Relaxed structures: amorphous Sn50Ge30Ga20 oxide

A learned potential made each cell by melting and quenching, and DFT then relaxed it at 0 K.

A cell of the glass, with its volume free (Ga6Ge10O63Sn17), relaxed in r2SCAN+rVV10:
96
Lattice="10.5362 0 0 0 10.5362 0 0 0 10.5362" pbc="T T T"
O 3.74 3.327 0.132
O 6.358 8.365 0.057
O 7.754 0.638 0.186
Sn 2.51 5.083 0.24
O 0.309 1.059 0.534
O 8.799 3.297 0.454
O 8.61 6.477 0.599
O 5.382 0.31 0.702
O 1.167 3.53 0.792
O 6.33 2.789 0.935
Ga 4.935 7.401 0.901
O 9.463 9.135 0.984
O 1.691 9.032 1.312
Sn 3.629 10.301 1.548
Sn 7.907 4.702 1.568
Sn 7.725 8.134 1.573
Ge 4.689 2.817 1.702
Sn 10.103 2.485 1.79
Ge 6.962 0.958 1.855
O 3.167 1.795 2.031
O 2.529 5.954 1.982
O 6.285 6.616 2.032
O 4.276 8.488 2.231
Ge 0.188 8.866 2.24
O 7.008 9.785 2.537
O 8.485 1.552 2.572
O 10.496 7.197 2.721
O 4.395 4.224 2.773
O 9.767 4.216 2.76
O 5.618 1.625 2.93
O 0.537 1.607 3.333
O 7.079 4.423 3.293
Ge 2.8 5.024 3.445
O 3.08 10.247 3.512
O 8.188 7.911 3.586
O 10.475 9.608 3.755
Sn 5.763 5.745 3.89
O 1.864 3.61 3.996
Sn 2.491 1.62 4.06
Ga 4.333 8.998 4.243
Ge 9.658 7.224 4.314
O 1.333 5.887 4.378
Ga 7.297 9.397 4.489
O 3.841 5.911 4.564
Sn 10.493 4.319 4.68
O 5.76 7.692 4.678
Sn 9.995 0.729 4.862
Ga 5.602 1.486 4.852
O 9.095 5.697 4.922
O 5.612 10.168 4.946
O 8.13 0.363 5.06
O 3.964 2.172 5.184
O 1.42 0.856 5.588
O 6.759 2.659 5.576
Sn 1.94 7.106 5.742
O 0.037 7.857 5.724
O 3.324 8.455 5.747
O 9.951 2.692 5.763
O 6.409 5.461 5.862
O 7.9 8.332 6.141
Ge 6.567 3.885 6.722
Sn 6.266 7.379 6.69
O 0.467 4.868 6.871
O 10.127 10.264 6.875
Ga 9.278 8.659 7.334
Sn 1.425 0.221 7.459
O 4.513 6.752 7.605
O 1.874 7.276 7.7
O 3.167 10.037 7.743
Sn 10.076 3.247 7.76
O 8.04 3.833 7.761
O 5.532 9.016 7.902
O 5.408 3.968 8.04
Ge 3.792 8.407 7.953
O 9.681 7.077 8.348
O 1.284 2.013 8.403
O 7.033 6.563 8.408
Ge 0.748 5.953 8.462
O 6.233 1.381 8.612
O 9.166 1.785 8.814
O 8.299 9.457 8.831
O 2.055 4.771 8.904
Ga 5.455 5.526 8.985
O 0.662 9.532 9.146
O 9.925 4.838 9.221
Ge 8.482 5.979 9.331
Sn 6.354 10.124 9.444
Sn 7.357 2.709 9.564
O 3.455 8.329 9.787
Sn 9.54 0.066 9.924
O 7.088 4.806 10.064
Ge 1.718 8.493 10.139
O 1.145 6.819 10.179
O 2.847 0.27 10.315
Sn 2.078 2.059 10.333
O 4.414 5.944 10.446

A cell of the glass, with its volume free (Ga8Ge10O66Sn17), relaxed in r2SCAN+rVV10:
101
Lattice="10.6221 0 0 0 10.6221 0 0 0 10.6221" pbc="T T T"
O 5.037 5.475 0.027
Sn 1.508 0.211 0.143
O 2.879 6.788 0.602
Sn 6.262 9.346 0.805
O 7.146 7.558 0.906
O 10.028 7.806 0.92
O 1.861 8.942 0.885
Sn 0.806 3.708 0.953
O 7.42 2.116 1.15
O 2.904 3.595 1.2
O 3.041 0.745 1.259
O 8.44 5.569 1.386
O 8.265 9.877 1.365
Ge 8.934 0.95 1.456
Ga 8.29 3.8 1.503
O 10.573 0.073 1.712
Ge 3.068 8.099 1.897
O 9.75 2.672 1.994
O 4.831 8.327 2.005
O 5.773 0.112 2.174
Ge 9.77 9.014 2.199
Ge 3.051 2.016 2.42
O 0.457 5.101 2.36
Ge 7.632 6.642 2.509
O 1.352 2.532 2.747
O 4.709 2.562 2.915
O 6.125 5.847 3.094
O 2.835 6.9 3.236
O 8.488 8.088 3.213
O 3.021 9.472 3.227
O 8.503 0.987 3.272
O 7.528 3.532 3.343
Sn 6.53 1.631 3.395
Ga 4.858 9.695 3.488
O 0.192 8.886 3.674
Sn 1.558 5.328 3.915
Sn 10.17 2.289 3.981
O 3.405 4.573 4.135
O 2.98 1.281 4.232
O 8.427 5.916 4.193
Sn 4.544 6.499 4.279
O 5.505 8.257 4.541
Sn 1.677 10.15 4.527
O 5.807 0.169 4.693
Ge 7.137 4.732 4.655
Ga 4.028 2.859 4.769
O 0.141 0.687 5.07
O 5.916 2.774 5.132
O 0.52 3.775 5.065
O 0.583 6.574 5.104
Sn 9.387 7.642 5.168
O 8.561 9.61 5.338
O 8.86 2.179 5.584
O 5.703 5.479 5.562
O 3.312 6.562 5.946
Sn 6.603 9.324 5.957
Ge 9.078 0.509 6.14
O 2.367 9.278 6.106
O 7.796 4.361 6.32
O 7.589 7.463 6.424
O 3.405 3.275 6.459
Ge 0.776 3.753 6.847
Sn 1.639 7.52 6.761
O 10.406 8.292 6.78
O 7.335 0.536 6.851
Sn 6.694 2.531 6.991
O 5.165 9.06 7.222
Sn 3.808 5.078 7.288
O 1.648 5.218 7.257
O 1.278 2.167 7.403
Sn 6.815 5.837 7.48
O 9.781 0.572 7.804
O 4.948 1.404 7.77
O 5.649 4.109 7.802
O 9.977 3.823 7.917
O 4.963 6.526 8.131
Sn 3.1 2.123 8.17
O 7.702 2.517 8.738
O 2.412 7.434 8.695
Sn 4.772 10.19 8.705
O 3.198 3.958 9.043
O 2.926 0.344 9.137
Ga 9.655 2.326 9.11
O 7.91 5.818 9.147
O 10.101 6.982 9.135
Ge 9.444 10.018 9.115
O 8.13 8.92 9.238
Ga 9.788 5.142 9.263
O 0.443 9.56 9.571
Ga 4.19 6.956 9.805
O 6.254 0.137 9.959
Ga 6.605 1.94 10.091
O 4.818 8.688 10.063
O 9.133 0.851 10.209
O 0.873 2.092 10.212
O 0.864 5.207 10.227
Ga 8.513 7.336 10.201
Sn 1.093 7.323 10.29
O 4.952 2.515 10.457
O 9.39 3.707 10.46
Ge 4.141 4.024 10.606

A cell of the glass, with its volume free (Ga6Ge11O65Sn17), relaxed in r2SCAN+rVV10:
99
Lattice="10.8383 0 0 0 10.8383 0 0 0 10.8383" pbc="T T T"
O 2.941 3.391 0.122
O 4.58 1.212 0.218
O 10.297 9.826 0.243
Ge 10.565 2.209 0.445
O 3.635 6.472 0.487
Sn 1.661 6.856 0.546
O 10.494 6.852 0.45
O 5.547 4.721 0.596
Ge 7.593 8.717 0.783
O 6.634 10.156 0.849
Sn 2.812 1.513 1.042
O 9.025 2.04 1.235
O 6.434 7.492 1.221
Sn 3.809 4.6 1.554
Ge 6.432 5.825 1.634
O 8.017 5.111 1.714
Ga 9.693 5.871 1.731
O 1.048 2.398 1.776
Ge 10.397 9.4 1.915
O 1.885 5.29 1.966
O 8.79 8.621 2.096
O 0.994 8.285 2.247
O 2.651 0.105 2.385
O 10.152 4.186 2.384
O 10.537 0.078 2.715
O 3.618 2.87 2.695
Sn 8.442 3.142 2.819
O 6.593 2.409 2.896
O 5.485 5.549 3.109
Sn 1.094 3.808 3.198
O 10.222 6.633 3.357
Sn 1.326 0.275 3.839
Ge 0.741 7.602 4.037
O 3.009 4.54 4.232
Sn 6.621 1.024 4.31
O 8.657 1.629 4.314
O 2.42 7.194 4.289
O 6.478 9.908 4.312
O 0.778 2.176 4.438
O 8.235 4.469 4.458
Ge 4.036 2.98 4.572
O 7.757 6.974 4.634
O 0.363 9.23 4.588
O 4.678 1.261 4.773
O 0.295 4.611 4.869
Ga 9.529 5.779 4.901
Sn 6.458 5.412 5.023
O 5.439 3.739 5.296
Ge 3.073 5.941 5.3
O 2.338 10.544 5.383
Sn 7.582 8.783 5.487
O 9.019 10.202 5.583
O 4.692 6.573 5.67
O 10.831 6.971 5.738
O 2.841 2.571 5.916
Ge 9.168 1.156 5.974
Sn 0.895 3.343 6.318
O 7.329 1.082 6.456
O 10.833 0.552 6.633
Sn 3.55 0.652 6.553
Sn 10.625 9.22 6.56
O 9.651 2.722 6.733
O 2.246 5.313 6.708
O 7.144 5.514 6.949
O 8.926 8.109 6.893
Ga 4.816 7.898 7.022
O 6.551 8.301 7.134
O 4.154 9.611 7.145
O 1.492 8.336 7.324
O 10.651 4.743 7.559
O 4.791 1.702 7.659
Sn 0.903 6.426 7.747
Ge 6.452 1.455 7.998
O 1.368 2.7 8.208
O 2.331 0.18 8.275
Sn 7.938 7.051 8.339
O 3.664 7.31 8.351
O 7.261 2.939 8.498
Ga 6.403 4.664 8.539
O 10.431 9.813 8.564
Sn 0.482 0.828 8.664
Sn 9.338 3.598 8.673
Sn 2.868 9.144 8.748
O 4.604 4.549 8.774
O 10.155 7.135 8.768
O 6.582 0.162 9.158
O 8.244 5.145 9.253
O 6.218 6.627 9.284
O 9.689 1.734 9.443
O 1.763 5.715 9.52
Ga 4.437 6.159 9.615
Ga 1.722 3.867 9.653
Ge 10.315 8.535 9.872
O 8.387 8.329 10.042
O 1.44 8.409 10.088
O 4.263 9.404 10.153
O 10.779 3.793 10.397
Ge 5.433 10.656 10.48
O 1.107 1.149 10.591

A cell of the glass, with its volume free (Ga8Ge10O66Sn17), relaxed in r2SCAN+rVV10:
101
Lattice="11.0519 0 0 0 11.0519 0 0 0 11.0519" pbc="T T T"
O 5.017 4.58 0
O 4.419 7.274 0.002
Sn 2.751 8.37 0.109
Ga 10.982 7.528 0.208
Sn 1.16 4.872 0.611
O 0.753 9.206 0.589
O 9.072 10.075 0.618
O 4.046 2.269 0.675
Ge 6.002 7.217 0.683
Ge 10.741 10.559 0.805
Sn 4.294 0.256 0.893
O 1.595 6.852 0.929
O 10.714 3.45 0.953
O 6.618 8.923 0.964
O 9.456 6.811 1.169
O 8.666 1.821 1.586
O 3.53 9.369 1.69
Sn 4.585 3.952 1.796
O 2.637 4.455 1.987
O 6.573 6.202 1.997
O 5.601 0.069 2.536
O 10.795 0.063 2.463
O 2.99 0.6 2.621
Ge 10.118 3.757 2.637
O 8.57 4.504 2.726
O 0.283 5.037 2.785
Sn 8.487 6.454 2.901
Sn 6.804 9.584 2.919
Ge 9.43 1.037 2.96
O 8.418 8.479 3.215
Ge 2.745 9.928 3.214
O 4.86 2.717 3.345
O 5.376 8.215 3.346
O 1.284 9.076 3.391
Ga 1.927 5.083 3.647
O 4.691 5.243 3.578
O 8.1 0.14 3.677
O 10.203 2.424 3.763
Sn 4.532 0.844 4.129
Ge 5.562 6.721 4.213
O 9.955 6.829 4.474
O 7.317 6.538 4.645
O 2.099 6.607 4.555
O 3.747 10.129 4.643
Ga 4.367 3.755 4.814
Sn 0.637 7.85 4.8
O 2.472 3.799 4.864
O 1.155 0.803 5.228
O 6.208 1.252 5.221
O 10.293 9.369 5.203
Sn 8.574 8.168 5.331
O 7.121 9.597 5.343
Ge 7.64 0.242 5.58
O 3.865 1.881 5.807
O 4.831 6.828 5.787
O 9.275 0.804 5.925
Ga 1.995 2.263 5.89
O 5.53 3.924 6.203
Sn 0.107 10.707 6.406
O 1.133 8.572 6.7
Ga 5.586 2.04 6.955
O 8.977 7.905 7.202
O 8.176 3.218 7.27
Sn 4.731 5.55 7.266
O 7.199 0.751 7.375
O 1.242 2.917 7.435
O 0.49 5.761 7.421
Ga 8.967 1.642 7.782
O 2.976 6.411 7.765
O 1.777 0.004 7.888
Ge 2.405 8.065 7.872
O 3.573 4.027 8.01
O 3.718 9.193 7.962
O 10.4 0.394 8.103
O 4.942 0.465 8.134
Ga 1.773 4.668 8.161
Sn 10.159 6.787 8.273
O 6.093 5.669 8.597
Sn 7.342 4.164 8.744
Ge 3.384 10.833 8.661
O 5.792 2.744 8.807
O 8.777 5.578 8.882
Sn 0.859 1.559 8.97
O 7.089 9.696 9.007
Ge 6.565 0.333 9.152
O 10.324 2.795 9.186
O 2.864 1.552 9.441
O 1.662 7.999 9.48
O 8.129 1.273 9.57
Sn 4.035 3.203 9.848
O 9.879 8.137 9.794
O 2.066 4.137 10.041
O 10.834 5.765 10.41
Sn 8.082 8.894 10.442
O 3.312 10.262 10.407
O 7.349 6.982 10.565
O 8.068 3.952 10.705
O 5.878 0.427 10.778
O 0.022 0.895 10.824
Sn 9.328 2.299 10.85
Ga 8.856 5.666 10.774

A cell of the glass, with its volume free (Ga6Ge10O63Sn17), relaxed in r2SCAN+rVV10:
96
Lattice="10.7132 0 0 0 10.7132 0 0 0 10.7132" pbc="T T T"
O 6.042 9.364 0.057
O 10.328 5.609 0.318
O 3.413 7.397 0.455
O 4.18 2.389 0.651
O 9.815 2.888 0.66
O 0.648 8.372 0.755
O 8.451 9.85 0.831
O 7.434 4.214 0.882
O 8.334 7.094 0.984
O 3.08 10.329 1.085
Ge 2.569 1.967 1.165
O 7.29 1.647 1.284
O 1.496 3.383 1.65
Sn 10.164 7.139 1.784
Ge 7.359 10.703 1.86
O 10.534 0.518 1.961
O 4.259 5.192 2.032
Sn 3.024 6.672 2.338
Sn 10.504 2.398 2.545
O 5.786 10.373 2.5
Ga 7.255 3.374 2.558
O 1.067 6.276 2.728
O 2.361 1.26 2.754
Ge 2.865 10.219 2.849
O 3.765 8.447 2.965
O 5.623 2.732 3.098
O 9.765 8.446 3.232
Ge 10.024 10.153 3.242
O 9.184 5.794 3.267
O 6.615 7.6 3.341
O 8.66 2.619 3.548
O 8.24 10.676 3.457
O 1.435 9.475 3.617
Sn 4.653 4.395 3.807
O 6.708 4.928 3.907
Sn 5.451 9.082 3.947
O 0.54 3.362 4.082
Ge 7.661 6.443 4.12
O 3.968 10.601 4.25
Sn 0.075 5.197 4.349
O 3.269 5.933 4.304
Ga 4.754 1.609 4.393
O 10.438 0.371 4.726
O 3.597 3.003 4.696
Ga 8.154 1.3 4.944
O 6.275 1.065 5.319
O 8.522 7.136 5.478
Sn 1.161 9.857 5.563
O 1.032 6.337 5.669
Ge 2.925 6.547 5.946
O 5.777 8.911 5.861
O 2.762 8.312 6.08
O 10.152 4.522 6.288
O 4.655 6.282 6.364
O 8.329 10.586 6.353
O 8.077 2.519 6.471
O 5.339 3.507 6.638
O 2.451 10.71 6.81
O 10.648 9.137 6.882
Ge 6.706 9.999 6.858
O 7.228 5.401 7.016
Ga 6.346 2.114 7.277
Ge 5.563 5.094 7.27
O 0.188 1.505 7.395
Ge 0.521 5.528 7.357
Sn 8.278 7.003 7.461
O 2.349 5.769 7.558
Sn 9.575 3.053 7.656
Ga 3.17 9.145 7.735
O 5.903 0.419 7.879
Sn 9.689 10.548 7.941
O 7.402 8.78 8.005
O 10.118 6.603 8.128
O 3.307 2.546 8.153
Sn 1.987 1.14 8.473
O 0.518 4.046 8.519
O 4.347 8.022 8.741
O 8.761 1.382 8.916
O 1.802 8.011 8.915
O 4.846 5.191 8.951
O 3.379 10.427 9.125
O 6.199 2.725 9.208
O 8.665 4.056 9.199
O 9.496 8.87 9.292
O 0.631 10.495 9.277
Sn 3.2 6.448 9.356
O 7.568 6.654 9.374
Sn 4.294 3.329 9.638
Ge 0.503 8.811 9.806
O 2.606 4.754 10.239
O 1.636 2.012 10.311
Sn 7.711 8.465 10.281
Sn 7.92 2.559 10.355
Sn 4.147 9.235 10.522
Sn 0.703 3.958 10.56
Ga 8.438 5.482 10.576

A cell of the glass, with its volume free (Ga6Ge10O63Sn17), relaxed in r2SCAN+rVV10:
96
Lattice="10.5912 0 0 0 10.5912 0 0 0 10.5912" pbc="T T T"
Ge 0.126 3.815 0.111
O 3.088 1.252 0.185
Ge 0.892 7.148 0.462
O 0.718 2.248 0.717
O 2.356 7.989 0.665
O 8.482 9.268 0.661
O 6.36 4.685 0.753
O 5.665 0.837 0.904
Sn 5.639 2.84 1.028
Ga 6.539 9.665 1.002
O 4.502 9.29 1.199
O 7.822 2.571 1.253
O 6.55 7.704 1.283
Sn 8.562 7.373 1.51
O 3.684 3.418 1.743
O 10.028 4.405 1.657
Ga 2.331 2.061 1.781
O 10.498 7.157 1.87
O 9.903 0.586 2.391
Ga 7.736 4.144 2.398
Ge 8.399 1.417 2.488
O 2.191 0.367 2.589
O 1.949 5.357 2.642
O 7.818 5.899 2.747
O 4.737 6.126 2.751
O 7.172 0.206 2.85
Ge 3.623 4.859 2.893
O 6.013 3.315 2.992
Sn 3.756 9.758 3.009
Ge 0.55 4.355 3.064
O 8.226 8.439 3.197
O 1.21 2.722 3.298
Ga 6.271 7.064 3.269
O 8.631 2.841 3.611
O 5.466 8.787 3.628
O 2.703 8.339 3.767
Sn 0.594 0.534 3.897
O 4.624 0.713 4.175
O 10.17 5.076 4.299
O 3.65 3.984 4.454
O 0.13 9.231 4.497
Sn 6.351 10.213 4.681
Sn 5.294 2.75 4.772
Sn 8.935 8.18 4.959
O 7.158 7.048 5.082
Sn 1.63 8.068 5.349
O 1.986 0.79 5.381
O 9.948 1.263 5.395
O 6.776 1.467 5.368
O 6.924 4.042 5.494
Sn 8.405 2.65 5.648
O 2.02 6.094 5.646
O 4.759 5.955 5.932
O 7.841 9.589 5.967
O 10.351 7.375 6.123
Ge 3.42 4.842 6.246
Sn 0.133 5.276 6.182
O 5.267 9.417 6.393
O 1.812 3.848 6.496
Sn 0.937 2.016 6.582
O 4.534 3.204 6.612
O 9.945 3.461 6.64
Sn 6.635 5.783 6.57
O 2.314 8.908 6.949
O 8.688 5.742 7.036
Sn 3.587 10.365 7.157
O 7.642 2.378 7.681
Sn 6.753 9.323 7.818
O 5.175 0.878 7.927
O 2.379 1.243 7.879
Ga 5.737 2.914 8.037
O 3.361 5.258 8.087
O 0.447 5.802 8.103
O 6.846 7.308 8.089
O 10.432 1.434 8.253
O 6.256 4.775 8.344
O 8.795 9.065 8.407
Sn 9.207 6.975 8.495
Ge 1.842 4.97 8.782
Ge 8.924 2.191 8.864
O 3.54 9.744 9.221
O 1.327 3.37 9.252
Sn 1.472 1.192 9.653
O 5.102 2.637 9.723
O 9.27 3.698 9.698
O 6.118 9.66 9.671
Ga 4.754 0.675 9.829
O 10.499 7.819 9.765
O 8.466 0.825 9.856
Sn 6.277 6.086 9.939
O 4.51 6.955 9.859
Ge 9.424 9.894 9.91
O 8.29 6.398 10.217
O 0.508 10.185 10.222
Ge 3.814 8.438 10.398
O 1.269 5.422 10.517
